Relaxed structures from a DFT study of these cases:
- Rh in place of one Si atom in the top plane of the Si-terminated C54-TiSi2(111) surface; axes a < b < c
- Rh in place of one Si atom 0.6 Å below the Si-terminated C54-TiSi2(111) surface; axes a < b < c
- Rh in place of one Si atom 3.1 Å below the Si-terminated C54-TiSi2(111) surface; axes a < b < c
- Rh in place of one Si atom 4.4 Å below the Si-terminated C54-TiSi2(111) surface; axes a < b < c

They can include metastable forms, forms that only their symmetry keeps from distorting, and reference structures, such as a clean host or a free molecule. Many lattices were held, and may come from another functional. Learned potentials proposed many of the starting structures, and made any amorphous part.

A slab (1 Rh, 35 Si and 18 Ti atoms), relaxed in rev-vdW-DF2 with the first 15 atoms held:
54
Lattice="7.6399 0 0 -3.5942 8.9087 0 0 0 24.4" pbc="T T F"
Si 1.923 2.756 5.5
Si -1.822 5.725 5.5
Si 2.073 8.695 5.5
Si 4.988 2.775 6.434
Si 1.243 5.744 6.434
Si -2.502 8.714 6.434
Ti 3.425 0.784 6.756
Ti -0.319 3.754 6.756
Ti 3.576 6.724 6.756
Ti 6.49 0.804 7.689
Ti 2.746 3.773 7.689
Ti -0.999 6.743 7.689
Si 1.183 1.783 8.011
Si 5.079 4.752 8.011
Si 1.334 7.722 8.011
Si 4.26 1.831 8.923
Si 0.514 4.8 8.926
Si 4.41 7.77 8.929
Si -1.102 2.856 9.215
Si 2.792 5.826 9.214
Si -0.951 8.801 9.211
Si 1.951 2.854 10.143
Si -1.797 5.82 10.134
Si 2.103 8.795 10.141
Ti 0.389 0.872 10.507
Ti 4.284 3.829 10.507
Ti 0.538 6.809 10.504
Ti 3.435 0.911 11.425
Ti -0.305 3.873 11.42
Ti 3.589 6.839 11.422
Si 5.78 1.836 11.724
Si 2.04 4.806 11.715
Si -1.717 7.781 11.698
Si 1.247 1.914 12.709
Si 5.136 4.878 12.69
Si 1.395 7.88 12.688
Si -0.233 5.903 12.995
Si 3.677 8.875 13.012
Si 3.508 2.915 13.053
Si -1.055 2.968 13.733
Si 2.825 5.915 13.737
Si -0.9 8.838 13.701
Ti -2.493 6.882 14.32
Ti 5.055 0.985 14.371
Ti 1.276 3.946 14.366
Ti 0.547 1.057 15.15
Ti 4.429 4.057 15.135
Ti 0.673 7.024 15.107
Si 2.997 8.093 15.528
Si -0.932 5.19 15.567
Si 2.888 2.227 15.687
Rh -0.896 8.83 15.982
Si -1.037 2.83 16.084
Si 2.805 5.761 16.101

A slab (1 Rh, 35 Si and 18 Ti atoms), relaxed in rev-vdW-DF2 with the first 15 atoms held:
54
Lattice="7.6399 0 0 -3.5942 8.9087 0 0 0 24.4" pbc="T T F"
Si 1.923 2.756 5.5
Si -1.822 5.725 5.5
Si 2.073 8.695 5.5
Si 4.988 2.775 6.434
Si 1.243 5.744 6.434
Si -2.502 8.714 6.434
Ti 3.425 0.784 6.756
Ti -0.319 3.754 6.756
Ti 3.576 6.724 6.756
Ti 6.49 0.804 7.689
Ti 2.746 3.773 7.689
Ti -0.999 6.743 7.689
Si 1.183 1.783 8.011
Si 5.079 4.752 8.011
Si 1.334 7.722 8.011
Si 4.259 1.832 8.919
Si 0.515 4.796 8.927
Si 4.412 7.763 8.937
Si -1.105 2.858 9.201
Si 2.799 5.836 9.217
Si -0.942 8.795 9.219
Si 1.958 2.855 10.128
Si -1.805 5.835 10.141
Si 2.096 8.789 10.15
Ti 0.393 0.878 10.497
Ti 4.286 3.835 10.509
Ti 0.542 6.79 10.526
Ti 3.449 0.898 11.432
Ti -0.322 3.877 11.394
Ti 3.582 6.832 11.463
Si 5.779 1.836 11.709
Si 1.997 4.829 11.677
Si -1.693 7.759 11.745
Si 1.305 2 12.674
Si 5.164 4.873 12.693
Si 1.223 7.849 12.72
Si 7.432 0.172 12.813
Si 3.554 2.934 12.967
Si -0.192 5.84 13.053
Si -1.008 2.924 13.749
Si 2.949 5.613 13.716
Si 2.651 0.013 13.781
Ti 4.967 1.078 14.339
Ti 1.275 3.872 14.415
Ti -2.385 6.807 14.434
Rh 2.859 7.849 14.447
Ti 0.468 0.958 15.152
Ti 4.373 3.909 15.152
Ti 0.642 6.85 15.246
Si 2.762 2.006 15.534
Si -0.932 4.943 15.537
Si 6.459 2.619 16.116
Si 2.98 5.89 16.064
Si -1.063 8.549 16.131

A slab (1 Rh, 35 Si and 18 Ti atoms), relaxed in rev-vdW-DF2 with the first 15 atoms held:
54
Lattice="7.6399 0 0 -3.5942 8.9087 0 0 0 24.4" pbc="T T F"
Si 1.923 2.756 5.5
Si -1.822 5.725 5.5
Si 2.073 8.695 5.5
Si 4.988 2.775 6.434
Si 1.243 5.744 6.434
Si -2.502 8.714 6.434
Ti 3.425 0.784 6.756
Ti -0.319 3.754 6.756
Ti 3.576 6.724 6.756
Ti 6.49 0.804 7.689
Ti 2.746 3.773 7.689
Ti -0.999 6.743 7.689
Si 1.183 1.783 8.011
Si 5.079 4.752 8.011
Si 1.334 7.722 8.011
Si 4.259 1.828 8.929
Si 0.514 4.794 8.924
Si 4.404 7.77 8.925
Si -1.102 2.856 9.213
Si 2.789 5.83 9.215
Si -0.956 8.799 9.212
Si 1.941 2.863 10.144
Si -1.797 5.828 10.145
Si 2.093 8.806 10.139
Ti 0.388 0.858 10.517
Ti 4.283 3.839 10.5
Ti 0.536 6.803 10.489
Ti 3.431 0.915 11.414
Ti -0.308 3.872 11.417
Ti 3.587 6.858 11.421
Si 5.795 1.834 11.743
Si 2.049 4.815 11.746
Si -1.709 7.794 11.723
Si 1.233 1.902 12.716
Si 5.134 4.888 12.692
Si 1.353 7.858 12.662
Si 3.513 2.946 12.974
Si -0.211 5.889 12.989
Si 3.612 8.826 13.105
Si 2.702 0.002 13.754
Si -1.035 2.967 13.771
Si 2.844 5.983 13.785
Ti 5.035 0.971 14.328
Ti -2.437 6.889 14.346
Ti 1.325 3.939 14.356
Ti 4.388 4 15.126
Ti 0.678 6.957 15.126
Ti 0.528 1.102 15.2
Si 2.862 2.067 15.48
Si -0.913 5.05 15.496
Rh 3.092 8.004 15.462
Si 6.454 2.713 16.145
Si -1.009 8.626 16.11
Si 2.822 5.712 16.156

A slab (1 Rh, 35 Si and 18 Ti atoms), relaxed in rev-vdW-DF2 with the first 15 atoms held:
54
Lattice="7.6399 0 0 -3.5942 8.9087 0 0 0 24.4" pbc="T T F"
Si 1.923 2.756 5.5
Si -1.822 5.725 5.5
Si 2.073 8.695 5.5
Si 4.988 2.775 6.434
Si 1.243 5.744 6.434
Si -2.502 8.714 6.434
Ti 3.425 0.784 6.756
Ti -0.319 3.754 6.756
Ti 3.576 6.724 6.756
Ti 6.49 0.804 7.689
Ti 2.746 3.773 7.689
Ti -0.999 6.743 7.689
Si 1.183 1.783 8.011
Si 5.079 4.752 8.011
Si 1.334 7.722 8.011
Si 4.259 1.832 8.933
Si 0.519 4.795 8.925
Si 4.404 7.757 8.926
Si -1.105 2.866 9.2
Si 2.791 5.821 9.228
Si -0.962 8.799 9.209
Si -1.801 5.824 10.147
Si 2.104 8.775 10.139
Si 1.927 2.889 10.163
Ti 0.388 0.857 10.488
Ti 4.275 3.848 10.51
Ti 0.534 6.795 10.498
Ti 3.437 0.908 11.411
Ti -0.311 3.891 11.415
Ti 3.587 6.826 11.445
Si 5.807 1.855 11.649
Si -1.715 7.784 11.707
Si 2.034 4.846 11.825
Si 1.203 1.887 12.695
Si 5.106 4.902 12.725
Si 1.393 7.772 12.699
Si 3.447 2.952 12.982
Si -0.237 5.888 12.996
Si 3.64 8.854 12.977
Si -1.089 2.986 13.735
Si -0.939 8.885 13.74
Ti 4.977 1.013 14.079
Si 2.826 5.879 14.158
Ti 1.232 3.871 14.338
Ti -2.441 6.938 14.373
Ti 0.448 0.95 15.144
Ti 4.384 3.903 15.132
Ti 0.576 6.952 15.153
Si -0.967 5.024 15.52
Si 2.881 7.987 15.507
Si 2.746 2.071 15.623
Si 6.49 2.683 16.141
Si -1.033 8.642 16.173
Rh 4.911 0.816 16.366

A slab (1 Rh, 35 Si and 18 Ti atoms), relaxed in rev-vdW-DF2 with the first 15 atoms held:
54
Lattice="7.6399 0 0 -3.5942 8.9087 0 0 0 24.4" pbc="T T F"
Si 1.923 2.756 5.5
Si -1.822 5.725 5.5
Si 2.073 8.695 5.5
Si 4.988 2.775 6.434
Si 1.243 5.744 6.434
Si -2.502 8.714 6.434
Ti 3.425 0.784 6.756
Ti -0.319 3.754 6.756
Ti 3.576 6.724 6.756
Ti 6.49 0.804 7.689
Ti 2.746 3.773 7.689
Ti -0.999 6.743 7.689
Si 1.183 1.783 8.011
Si 5.079 4.752 8.011
Si 1.334 7.722 8.011
Si 4.255 1.835 8.928
Si 0.5 4.79 8.926
Si 4.415 7.76 8.927
Si -1.108 2.847 9.237
Si 2.773 5.816 9.182
Si -0.943 8.791 9.23
Si 1.953 2.858 10.147
Si -1.805 5.847 10.152
Si 2.106 8.785 10.158
Ti 0.402 0.875 10.495
Ti 4.283 3.848 10.511
Ti 0.538 6.796 10.513
Ti 3.455 0.929 11.434
Ti -0.31 3.879 11.428
Ti 3.572 6.792 11.365
Si 2.026 4.802 11.733
Si 5.875 1.721 11.834
Si -1.772 7.836 11.783
Si 1.239 1.906 12.75
Si 5.166 4.896 12.707
Si 1.418 7.902 12.674
Si 3.535 2.956 13.007
Si -0.213 5.946 12.983
Rh 3.703 8.84 13.041
Si 2.914 5.943 13.734
Si 2.68 0.022 13.758
Si -0.979 2.943 13.797
Ti 5.02 0.993 14.4
Ti 1.336 3.971 14.382
Ti -2.387 6.888 14.451
Ti 0.551 1.109 15.246
Ti 4.419 4.025 15.152
Ti 0.661 6.958 15.153
Si 2.999 8.072 15.347
Si 2.848 2.155 15.532
Si -0.895 5.047 15.478
Si 2.816 5.774 16.097
Si -0.922 8.714 16.102
Si 6.483 2.726 16.156

A slab (1 Rh, 35 Si and 18 Ti atoms), relaxed in rev-vdW-DF2 with the first 15 atoms held:
54
Lattice="7.6399 0 0 -3.5942 8.9087 0 0 0 24.4" pbc="T T F"
Si 1.923 2.756 5.5
Si -1.822 5.725 5.5
Si 2.073 8.695 5.5
Si 4.988 2.775 6.434
Si 1.243 5.744 6.434
Si -2.502 8.714 6.434
Ti 3.425 0.784 6.756
Ti -0.319 3.754 6.756
Ti 3.576 6.724 6.756
Ti 6.49 0.804 7.689
Ti 2.746 3.773 7.689
Ti -0.999 6.743 7.689
Si 1.183 1.783 8.011
Si 5.079 4.752 8.011
Si 1.334 7.722 8.011
Si 4.245 1.834 8.938
Si 0.514 4.802 8.915
Si 4.385 7.751 8.934
Si -1.108 2.837 9.192
Si -0.962 8.795 9.217
Si 2.771 5.758 9.316
Si -1.791 5.861 10.136
Si 2.095 8.789 10.149
Si 1.929 2.916 10.163
Ti 0.398 0.855 10.502
Ti 4.317 3.85 10.511
Ti 0.576 6.778 10.533
Ti 3.437 0.935 11.415
Ti -0.38 3.888 11.369
Ti 3.618 6.862 11.451
Si 5.787 1.836 11.734
Si -1.666 7.789 11.757
Rh 2.003 4.522 12.116
Si 1.264 2.056 12.652
Si 5.189 4.969 12.742
Si 1.432 7.897 12.73
Si 7.299 0.015 12.997
Si 3.638 2.958 13.028
Si -0.033 5.882 12.991
Si 2.727 0.048 13.746
Si -1.003 2.972 13.755
Si 2.89 6.011 13.776
Ti 5.065 1.018 14.382
Ti -2.418 6.99 14.404
Ti 1.317 3.989 14.641
Ti 0.547 1.11 15.114
Ti 4.433 4.03 15.19
Ti 0.681 7.042 15.185
Si 2.862 2.154 15.541
Si -0.907 5.139 15.452
Si 3.003 8.124 15.511
Si -1.073 2.809 16.124
Si 2.867 5.802 16.13
Si -0.945 8.75 16.108
